Relaxed point defects in Zr3GeO7 (C2/c)

Each is one defect in a periodic cell, named by the atoms that it adds and removes. Nearby atoms may have rearranged, and its site needn't be the most stable one. Unless it was free, the lattice is the bulk crystal's, which may come from another functional.

N in place of one O atom (Ge16NO111Zr48, charge +1), loosely relaxed in r2SCAN+rVV10:
176
Lattice="0.3773 0 -10.6679 0.1886 -10.3618 -5.3339 -20.2214 2.5905 0.0541" pbc="T T T"
Zr -5.597 -8.847 -15.359
O -14.455 -7.743 -15.213
Zr -10.732 -8.848 -14.711
O -6.698 -7.366 -14.484
Zr -13.577 -6.253 -13.926
O -4.271 -7.813 -13.843
O -11.849 -7.377 -13.821
Ge -0.848 -6.873 -13.388
O -2.24 -5.593 -13.38
O -9.891 -5.146 -13.395
Ge -18.479 -6.115 -13.287
O -9.39 -7.798 -13.224
O -17.035 -7.341 -13.196
O -7.436 -5.569 -12.794
O -15.025 -5.131 -12.766
Zr -5.695 -6.681 -12.693
Zr -3.408 -9.279 -12.558
O -14.577 -7.78 -12.553
Zr -3.396 -4.097 -12.549
O -14.538 -2.601 -12.55
O -1.686 -8.064 -12.23
O -12.583 -5.577 -12.137
Zr -10.827 -6.684 -12.043
Zr -10.824 -1.503 -12.044
Zr -8.542 -4.095 -11.907
O -6.794 -8.167 -11.815
O -6.793 -2.987 -11.812
O -17.693 -5.446 -11.683
O -17.681 -0.275 -11.67
Zr -15.975 -6.68 -11.394
O -4.827 -5.201 -11.392
Zr -15.97 -1.496 -11.396
Zr -13.673 -4.092 -11.259
O -11.939 -8.157 -11.157
O -4.352 -7.729 -11.187
O -11.938 -2.977 -11.157
O -4.346 -2.557 -11.194
O -2.404 -9.939 -10.745
O -9.986 -5.208 -10.728
O -2.405 -4.755 -10.731
Ge -0.891 -3.596 -10.678
O -9.98 -0.026 -10.73
Ge -0.894 -8.789 -10.64
O -9.483 -7.735 -10.557
Ge -18.585 -4.159 -10.621
O -9.483 -2.554 -10.556
Ge -18.579 1.023 -10.613
O -17.088 -2.995 -10.532
O -17.072 2.194 -10.532
O -15.123 -5.213 -10.101
O -7.531 -4.783 -10.125
O -15.121 -0.026 -10.092
O -7.525 0.397 -10.128
Zr -5.792 -8.851 -10.029
Zr -5.789 -3.674 -10.026
O -14.635 -7.743 -9.884
Zr -3.499 -6.267 -9.883
O -14.652 -2.563 -9.884
Zr -3.488 -1.091 -9.891
O -1.777 -7.472 -9.612
O -1.782 -2.305 -9.617
O -12.676 -4.774 -9.473
O -12.671 0.403 -9.473
Zr -10.917 -8.85 -9.377
Zr -10.92 -3.667 -9.375
Zr -8.633 -6.26 -9.239
Zr -8.634 -1.077 -9.242
O -6.886 -7.369 -9.148
O -6.89 -2.19 -9.148
O -17.794 -4.889 -9.023
O -17.781 0.301 -9.008
O -4.924 -5.162 -8.732
Zr -16.068 -3.669 -8.729
O -4.92 0.021 -8.74
Zr -16.079 1.519 -8.729
Zr -13.762 -6.258 -8.594
Zr -13.769 -1.074 -8.59
O -4.444 -7.816 -8.526
O -12.028 -7.374 -8.489
O -4.446 -2.63 -8.529
O -12.034 -2.193 -8.49
O -2.509 -5.628 -8.053
O -10.078 -5.145 -8.062
O -2.498 -0.412 -8.089
O -10.079 0.037 -8.064
Ge -0.983 -6.764 -8.006
Ge -0.984 -1.577 -8.014
O -9.573 -7.801 -7.889
O -17.161 -7.343 -7.864
Ge -18.668 -6.179 -7.929
O -9.577 -2.618 -7.89
O -17.158 -2.167 -7.866
Ge -18.674 -0.998 -7.936
O -7.625 -5.578 -7.456
O -7.625 -0.392 -7.461
Zr -5.879 -6.687 -7.356
O -15.202 -5.133 -7.436
Zr -5.888 -1.51 -7.364
O -15.208 0.052 -7.431
Zr -3.598 -9.295 -7.236
O -14.729 -7.785 -7.216
Zr -3.594 -4.095 -7.214
O -14.73 -2.603 -7.218
O -1.837 -8.132 -7.006
O -1.877 -2.879 -6.963
O -12.763 -5.575 -6.805
O -12.768 -0.392 -6.805
Zr -11.011 -6.685 -6.71
Zr -11.015 -1.501 -6.712
Zr -8.726 -4.094 -6.574
Zr -8.729 1.087 -6.577
O -6.974 -8.171 -6.48
O -6.981 -2.99 -6.479
O -17.836 -5.432 -6.353
O -17.855 -0.267 -6.339
Zr -16.145 -6.678 -6.066
O -5.027 -5.204 -6.067
Zr -16.157 -1.492 -6.067
O -5.016 -0.017 -6.075
O -4.52 -7.745 -5.86
Zr -13.854 -4.089 -5.931
O -4.547 -2.549 -5.862
Zr -13.863 1.093 -5.926
O -12.126 -8.156 -5.82
O -12.121 -2.977 -5.823
O -2.525 -10.007 -5.465
O -10.171 -5.208 -5.393
O -2.622 -4.722 -5.402
O -10.172 -0.027 -5.396
Ge -1.118 -8.749 -5.344
Ge -18.748 -4.173 -5.284
Ge -1.084 -3.607 -5.348
Ge -18.766 1.017 -5.27
O -9.669 -7.736 -5.223
O -17.266 -2.987 -5.19
O -9.668 -2.554 -5.223
O -17.254 2.19 -5.191
O -15.296 -5.208 -4.767
O -7.716 -4.782 -4.789
O -15.299 -0.028 -4.761
O -7.719 0.397 -4.796
Zr -5.966 -3.686 -4.69
O -14.823 -2.558 -4.552
Zr -3.685 -1.093 -4.559
Zr -3.647 -6.284 -4.544
N -1.955 -7.506 -4.298
O -1.967 -2.294 -4.297
O -12.859 -4.774 -4.137
O -12.858 0.407 -4.141
Zr -11.106 -3.668 -4.042
Zr -8.822 -6.259 -3.907
Zr -8.817 -1.082 -3.908
O -7.072 -2.195 -3.814
O -17.939 -4.887 -3.682
O -17.957 0.286 -3.665
O -5.083 -5.157 -3.376
Zr -16.231 -3.654 -3.398
O -5.116 0.018 -3.405
Zr -16.252 1.512 -3.395
Zr -13.949 -1.071 -3.256
O -4.631 -2.631 -3.192
O -12.217 -2.191 -3.156
O -2.695 -0.436 -2.763
Ge -1.176 -1.585 -2.685
O -10.262 0.035 -2.729
O -9.763 -2.619 -2.555
Ge -18.856 -1.007 -2.605
O -17.343 -2.169 -2.526
O -7.807 -0.393 -2.127
O -15.394 0.047 -2.091
Zr -6.071 -1.513 -2.03
O -2.065 -2.882 -1.621
O -12.95 -0.389 -1.471
Zr -8.912 1.085 -1.241
O -5.188 -0.026 -0.731
Zr -14.049 1.089 -0.587

N in place of one O atom (Ge36NO251Zr108, charge -1), loosely relaxed in r2SCAN+rVV10:
396
Lattice="0 15.5427 0 0.5659 0 -16.0018 -20.2214 7.7714 0.0541" pbc="T T T"
O -16.842 7.35 -15.858
O -9.3 7.805 -15.889
Ge -18.375 11.378 -15.923
O -16.846 12.533 -15.858
O -9.297 12.985 -15.89
Ge -18.373 16.556 -15.933
O -16.836 17.713 -15.86
O -9.294 18.167 -15.89
Ge -18.372 21.738 -15.923
O -7.358 5.582 -15.459
O -7.359 10.761 -15.455
O -7.356 15.941 -15.458
Zr -5.607 6.698 -15.367
O -14.91 10.32 -15.415
Zr -5.592 11.841 -15.363
O -14.907 15.5 -15.416
Zr -5.614 17.052 -15.367
O -14.909 20.682 -15.415
Zr -3.325 4.099 -15.24
O -14.425 7.791 -15.206
Zr -3.222 9.216 -15.205
O -14.427 12.971 -15.206
Zr -3.329 14.455 -15.23
O -14.421 18.153 -15.207
O -1.628 2.866 -14.964
N -1.578 8.042 -14.966
O -1.615 13.262 -14.97
O -12.476 5.583 -14.792
O -12.477 10.764 -14.792
O -12.474 15.943 -14.793
Zr -10.734 6.69 -14.706
Zr -10.733 11.871 -14.706
Zr -10.731 17.05 -14.707
Zr -8.452 4.103 -14.577
Zr -8.454 9.28 -14.573
Zr -8.445 14.454 -14.575
O -6.716 2.993 -14.491
O -6.729 8.168 -14.485
O -6.711 13.342 -14.489
O -17.567 10.658 -14.308
O -17.565 15.835 -14.316
O -17.566 21.018 -14.31
O -4.763 5.195 -14.081
Zr -15.864 6.687 -14.051
O -4.768 15.559 -14.076
Zr -15.867 17.049 -14.054
O -4.781 10.384 -14.047
Zr -15.868 11.873 -14.05
O -4.288 2.54 -13.865
O -4.306 7.717 -13.852
Zr -13.577 9.282 -13.913
O -4.275 12.914 -13.87
Zr -13.576 14.462 -13.914
Zr -13.575 19.642 -13.914
O -11.839 8.17 -13.821
O -11.837 13.351 -13.822
O -11.834 18.532 -13.823
Ge -0.821 3.6 -13.363
O -2.347 4.749 -13.424
O -9.896 5.213 -13.391
Ge -0.789 8.747 -13.384
O -2.334 9.957 -13.381
O -9.904 10.395 -13.389
Ge -0.822 13.971 -13.352
O -2.348 15.127 -13.422
O -9.893 15.574 -13.393
Ge -18.467 9.353 -13.254
Ge -18.479 14.542 -13.256
Ge -18.47 19.71 -13.255
O -9.396 7.738 -13.221
O -16.939 8.196 -13.19
O -9.39 12.919 -13.223
O -16.943 13.379 -13.189
O -9.389 18.1 -13.224
O -16.94 18.557 -13.191
O -7.45 4.783 -12.792
O -7.462 9.96 -12.786
O -7.449 15.142 -12.792
Zr -5.703 3.68 -12.703
Zr -5.702 8.864 -12.707
O -15.006 10.408 -12.747
Zr -5.708 14.029 -12.704
O -15.005 15.588 -12.748
O -15.003 20.769 -12.748
Zr -3.399 6.279 -12.569
Zr -3.427 11.436 -12.569
Zr -3.424 16.629 -12.564
O -14.521 7.755 -12.538
O -14.523 12.938 -12.538
O -14.521 18.117 -12.539
O -1.719 2.298 -12.299
O -1.719 7.472 -12.252
O -1.725 12.671 -12.298
O -12.573 9.963 -12.124
O -12.569 15.145 -12.127
O -12.569 20.323 -12.126
Zr -10.83 8.855 -12.038
Zr -10.827 14.036 -12.041
Zr -10.826 19.216 -12.041
Zr -8.545 6.266 -11.908
Zr -8.55 11.443 -11.907
Zr -8.546 16.625 -11.911
O -6.813 7.375 -11.817
O -6.813 12.551 -11.819
O -6.809 17.736 -11.823
O -17.662 10.072 -11.641
O -17.666 15.257 -11.641
O -17.662 20.433 -11.642
O -4.854 5.169 -11.412
Zr -15.958 8.858 -11.384
O -4.866 10.345 -11.391
Zr -15.966 14.043 -11.386
O -4.862 15.527 -11.41
Zr -15.961 19.218 -11.384
O -4.377 2.637 -11.201
Zr -13.67 6.263 -11.248
O -11.932 7.374 -11.154
O -4.376 7.82 -11.196
Zr -13.672 11.447 -11.248
O -11.931 12.556 -11.156
O -4.384 13.003 -11.196
Zr -13.67 16.627 -11.249
O -11.93 17.736 -11.156
O -2.444 15.967 -10.754
Ge -0.917 1.577 -10.69
O -9.991 5.15 -10.724
O -2.439 5.596 -10.742
Ge -0.913 6.758 -10.67
O -9.993 10.33 -10.722
O -2.452 10.802 -10.735
Ge -0.919 11.941 -10.696
O -9.99 15.512 -10.726
O -9.486 7.805 -10.554
Ge -18.562 11.378 -10.586
O -9.487 12.987 -10.556
Ge -18.57 16.558 -10.577
O -9.483 18.168 -10.558
Ge -18.562 21.737 -10.586
O -17.033 7.35 -10.524
O -17.035 12.533 -10.522
O -17.034 17.713 -10.521
O -7.544 5.579 -10.124
O -15.099 10.32 -10.081
O -7.549 10.764 -10.119
O -15.097 15.501 -10.082
O -7.546 15.943 -10.125
O -15.099 20.681 -10.081
Zr -5.8 6.692 -10.039
Zr -5.803 11.87 -10.032
Zr -5.804 17.052 -10.036
Zr -3.52 4.098 -9.898
O -14.615 7.791 -9.872
Zr -3.514 9.28 -9.894
O -14.617 12.972 -9.872
Zr -3.518 14.459 -9.898
O -14.613 18.153 -9.873
O -1.816 2.881 -9.634
O -1.814 8.067 -9.618
O -1.811 13.253 -9.635
O -12.665 5.583 -9.458
O -12.666 10.766 -9.457
O -12.664 15.945 -9.459
Zr -10.922 6.69 -9.372
Zr -10.923 11.871 -9.372
Zr -10.922 17.053 -9.375
O -6.906 2.991 -9.156
Zr -8.644 4.101 -9.242
O -6.906 8.172 -9.152
Zr -8.644 9.28 -9.24
O -6.907 13.355 -9.154
Zr -8.645 14.462 -9.242
O -17.756 10.656 -8.974
O -17.746 15.83 -8.968
O -17.755 21.016 -8.974
O -4.957 5.199 -8.741
Zr -16.052 6.687 -8.718
O -4.956 10.381 -8.734
Zr -16.051 11.868 -8.717
O -4.957 15.561 -8.741
Zr -16.052 17.048 -8.718
Zr -13.763 9.281 -8.581
Zr -13.764 14.462 -8.582
Zr -13.764 19.642 -8.582
O -4.474 2.545 -8.533
O -4.473 7.728 -8.532
O -12.024 8.171 -8.489
O -4.472 12.91 -8.532
O -12.024 13.352 -8.49
O -12.023 18.534 -8.491
O -2.542 4.751 -8.083
O -10.086 5.214 -8.058
O -2.54 9.938 -8.076
O -10.087 10.395 -8.056
O -2.538 15.121 -8.088
O -10.086 15.576 -8.059
Ge -1.013 3.604 -8.025
Ge -1.011 8.788 -8.015
Ge -1.01 13.969 -8.024
O -9.579 7.738 -7.888
O -17.127 8.195 -7.857
Ge -18.655 9.35 -7.919
O -9.579 12.919 -7.89
O -17.126 13.371 -7.853
Ge -18.652 14.529 -7.915
O -9.579 18.1 -7.891
O -17.126 18.556 -7.856
Ge -18.654 19.709 -7.919
O -7.642 4.78 -7.456
O -7.642 9.96 -7.454
O -7.642 15.144 -7.457
Zr -5.899 3.671 -7.367
Zr -5.898 8.852 -7.365
O -15.192 10.405 -7.414
Zr -5.9 14.034 -7.366
O -15.191 15.586 -7.414
O -15.191 20.768 -7.415
Zr -3.613 6.265 -7.23
O -14.709 7.754 -7.206
Zr -3.614 11.449 -7.227
O -14.706 12.934 -7.206
Zr -3.614 16.627 -7.23
O -14.708 18.116 -7.206
O -1.908 2.294 -6.971
O -1.906 7.471 -6.973
O -1.906 12.66 -6.972
O -12.758 9.96 -6.791
O -12.758 15.142 -6.792
O -12.759 20.323 -6.792
Zr -11.015 8.853 -6.705
Zr -11.017 14.034 -6.706
Zr -11.016 19.216 -6.707
Zr -8.738 6.262 -6.572
Zr -8.739 11.443 -6.573
Zr -8.74 16.625 -6.575
O -7 7.369 -6.487
O -7 12.551 -6.49
O -7.001 17.732 -6.49
O -17.849 10.07 -6.308
O -17.845 15.249 -6.303
O -17.848 20.432 -6.308
O -5.05 5.162 -6.076
Zr -16.146 8.857 -6.05
O -5.051 10.344 -6.073
O -5.052 15.524 -6.075
Zr -16.144 19.22 -6.05
Zr -16.143 14.037 -6.049
O -4.568 2.631 -5.869
Zr -13.857 6.264 -5.914
O -4.565 7.814 -5.868
Zr -13.857 11.444 -5.914
O -4.568 12.996 -5.866
Zr -13.858 16.625 -5.914
O -12.119 7.374 -5.822
O -12.118 12.553 -5.822
O -12.119 17.736 -5.823
Ge -1.104 1.572 -5.36
O -10.181 5.149 -5.391
O -2.632 5.605 -5.422
Ge -1.104 6.758 -5.36
O -10.18 10.329 -5.39
O -2.636 10.793 -5.418
Ge -1.106 11.939 -5.359
O -10.181 15.511 -5.392
O -2.633 15.963 -5.425
Ge -18.747 11.377 -5.252
Ge -18.746 16.558 -5.251
Ge -18.748 21.738 -5.253
O -17.221 7.351 -5.19
O -9.673 7.804 -5.222
O -17.219 12.53 -5.189
O -9.673 12.986 -5.223
O -17.219 17.714 -5.189
O -9.673 18.167 -5.224
O -7.735 5.581 -4.79
O -7.736 10.763 -4.79
O -7.736 15.942 -4.791
Zr -5.99 6.691 -4.695
O -15.285 10.318 -4.748
Zr -5.993 11.871 -4.696
O -15.285 15.5 -4.747
Zr -5.994 17.051 -4.699
O -15.286 20.681 -4.748
Zr -3.705 4.093 -4.565
Zr -3.706 9.275 -4.561
Zr -3.709 14.457 -4.562
O -14.802 7.79 -4.539
O -14.801 12.97 -4.539
O -14.801 18.152 -4.539
O -2 2.875 -4.307
O -1.994 8.08 -4.326
O -2.002 13.248 -4.307
O -12.853 5.583 -4.126
O -12.853 10.764 -4.124
O -12.852 15.945 -4.126
Zr -11.11 6.691 -4.038
Zr -11.109 11.87 -4.038
Zr -11.11 17.053 -4.039
Zr -8.833 4.101 -3.907
Zr -8.83 9.279 -3.902
Zr -8.834 14.461 -3.907
O -7.096 2.99 -3.823
O -7.095 8.169 -3.82
O -7.097 13.352 -3.821
O -17.943 10.655 -3.641
O -17.94 15.839 -3.642
O -17.943 21.018 -3.642
O -5.145 5.195 -3.411
Zr -16.239 6.687 -3.383
O -5.147 10.379 -3.414
Zr -16.238 11.867 -3.382
O -5.146 15.561 -3.408
Zr -16.239 17.048 -3.383
O -4.663 2.544 -3.202
O -4.66 7.728 -3.205
O -12.214 8.17 -3.155
Zr -13.951 9.281 -3.246
O -4.663 12.911 -3.201
O -12.211 13.351 -3.155
Zr -13.95 14.461 -3.246
O -12.212 18.533 -3.155
Zr -13.951 19.642 -3.247
O -2.733 4.739 -2.768
O -2.725 15.123 -2.761
Ge -1.201 3.604 -2.691
O -10.276 5.214 -2.724
Ge -1.203 8.77 -2.688
O -2.731 9.931 -2.75
O -10.276 10.395 -2.723
Ge -1.198 13.968 -2.693
O -10.275 15.576 -2.724
O -9.77 7.738 -2.555
Ge -18.842 9.348 -2.585
O -9.766 12.919 -2.555
Ge -18.845 14.528 -2.588
O -9.768 18.101 -2.556
Ge -18.841 19.71 -2.586
O -17.314 8.193 -2.523
O -17.312 13.372 -2.524
O -17.312 18.558 -2.524
O -7.831 4.781 -2.125
O -7.83 9.959 -2.123
O -15.38 10.406 -2.08
O -7.831 15.144 -2.124
O -15.377 15.587 -2.081
O -15.379 20.769 -2.081
Zr -6.085 3.675 -2.032
Zr -6.076 8.854 -2.021
Zr -6.089 14.029 -2.028
Zr -3.787 6.262 -1.888
O -14.896 7.754 -1.872
Zr -3.805 11.444 -1.888
O -14.894 12.934 -1.872
Zr -3.801 16.628 -1.897
O -14.895 18.116 -1.872
O -2.094 7.439 -1.693
O -2.096 2.296 -1.635
O -2.095 12.671 -1.642
O -12.948 9.961 -1.457
O -12.945 15.142 -1.458
O -12.948 20.322 -1.456
Zr -11.204 8.855 -1.371
Zr -11.203 14.034 -1.371
Zr -11.204 19.216 -1.371
Zr -8.925 6.265 -1.237
O -7.197 7.377 -1.151
Zr -8.92 11.441 -1.238
O -7.189 12.551 -1.154
Zr -8.926 16.626 -1.24
O -7.189 17.734 -1.154
O -18.035 10.07 -0.976
O -18.027 15.254 -0.985
O -18.036 20.432 -0.975
O -5.248 10.353 -0.759
O -5.254 5.156 -0.739
Zr -16.334 8.858 -0.716
Zr -16.335 14.039 -0.718
O -5.24 15.527 -0.742
Zr -16.331 19.219 -0.716
Zr -14.046 6.264 -0.579
Zr -14.047 11.445 -0.579
Zr -14.045 16.626 -0.58
O -4.754 2.629 -0.536
O -12.308 7.374 -0.488
O -4.759 7.802 -0.538
O -12.308 12.555 -0.488
O -4.758 13.003 -0.532
O -12.305 17.734 -0.489
O -10.371 5.148 -0.056
O -2.811 5.557 -0.12
O -10.371 10.33 -0.055
O -2.842 10.836 -0.083
O -10.366 15.51 -0.057
O -2.822 15.964 -0.092
Ge -1.294 1.572 -0.023
Ge -1.262 6.766 -0.005
Ge -1.3 11.941 -0.025
